Relaxed crystal structures

SrPd2Cd (Pnma), relaxed in r2SCAN:
{"group": "Pnma", "cell": {"a": 7.538, "b": 7.068, "c": 6.814}, "sites": [["Sr", "4c", 0.016, 0.25, 0.1661], ["Pd", "8d", 0.1703, 0.0557, 0.5606], ["Cd", "4c", 0.3696, 0.25, 0.8236]]}

CaPd2Cd (Cmmm), no spin, relaxed in r2SCAN:
{"group": "Cmmm", "cell": {"a": 6.286, "b": 6.503, "c": 3.629}, "sites": [["Ca", "2a", 0, 0, 0], ["Pd", "4f", 0.25, 0.25, 0.5], ["Cd", "2b", 0.5, 0, 0]]}

SrPtZn2 (Cmcm), relaxed in r2SCAN:
{"group": "Cmcm", "cell": {"a": 4.18, "b": 11.049, "c": 7.477}, "sites": [["Sr", "4c", 0, 0.0532, 0.25], ["Pt", "4c", 0, 0.7746, 0.25], ["Zn", "8f", 0, 0.3275, 0.0619]]}

SrPd2Hg (Fm-3m), relaxed in r2SCAN:
{"group": "Fm-3m", "cell": {"a": 6.917}, "sites": [["Sr", "4a", 0, 0, 0], ["Hg", "4b", 0.5, 0.5, 0.5], ["Pd", "8c", 0.25, 0.25, 0.25]]}

SrPd2Hg (P63/mmc), no spin, relaxed in r2SCAN:
{"group": "P6_3/mmc", "cell": {"a": 4.663, "c": 9.875}, "sites": [["Sr", "2c", "1/3", "2/3", 0.25], ["Hg", "2a", 0, 0, 0], ["Pd", "4f", "1/3", "2/3", 0.554]]}

SrPtZn2 (R-3m), relaxed in r2SCAN:
{"group": "R-3m", "cell": {"a": 5.766, "c": 25.103}, "sites": [["Sr", "3a", 0, 0, 0], ["Sr", "6c", 0, 0, 0.1492], ["Pt", "3b", 0, 0, 0.5], ["Pt", "6c", 0, 0, 0.3247], ["Zn", "18h", 0.4842, 0.5158, 0.0781]]}

SrRhZn2 (R-3m), relaxed in r2SCAN:
{"group": "R-3m", "cell": {"a": 5.684, "c": 25.056}, "sites": [["Sr", "3a", 0, 0, 0], ["Sr", "6c", 0, 0, 0.146], ["Rh", "3b", 0, 0, 0.5], ["Rh", "6c", 0, 0, 0.3259], ["Zn", "18h", 0.4871, 0.5129, 0.0782]]}

SrIrZn2 (R-3m), relaxed in r2SCAN:
{"group": "R-3m", "cell": {"a": 5.735, "c": 24.738}, "sites": [["Sr", "3a", 0, 0, 0], ["Sr", "6c", 0, 0, 0.1473], ["Ir", "3b", 0, 0, 0.5], ["Ir", "6c", 0, 0, 0.3229], ["Zn", "18h", 0.4838, 0.5162, 0.0784]]}

SrIrZn2 (Cmcm), no spin, relaxed in r2SCAN:
{"group": "Cmcm", "cell": {"a": 4.18, "b": 11.062, "c": 7.389}, "sites": [["Sr", "4c", 0, 0.0545, 0.25], ["Ir", "4c", 0, 0.7752, 0.25], ["Zn", "8f", 0, 0.3214, 0.0637]]}

SrRuZn2 (R-3m), no spin, relaxed in r2SCAN:
{"group": "R-3m", "cell": {"a": 5.647, "c": 25.08}, "sites": [["Sr", "3a", 0, 0, 0], ["Sr", "6c", 0, 0, 0.1449], ["Ru", "3b", 0, 0, 0.5], ["Ru", "6c", 0, 0, 0.3263], ["Zn", "18h", 0.4894, 0.5106, 0.0791]]}
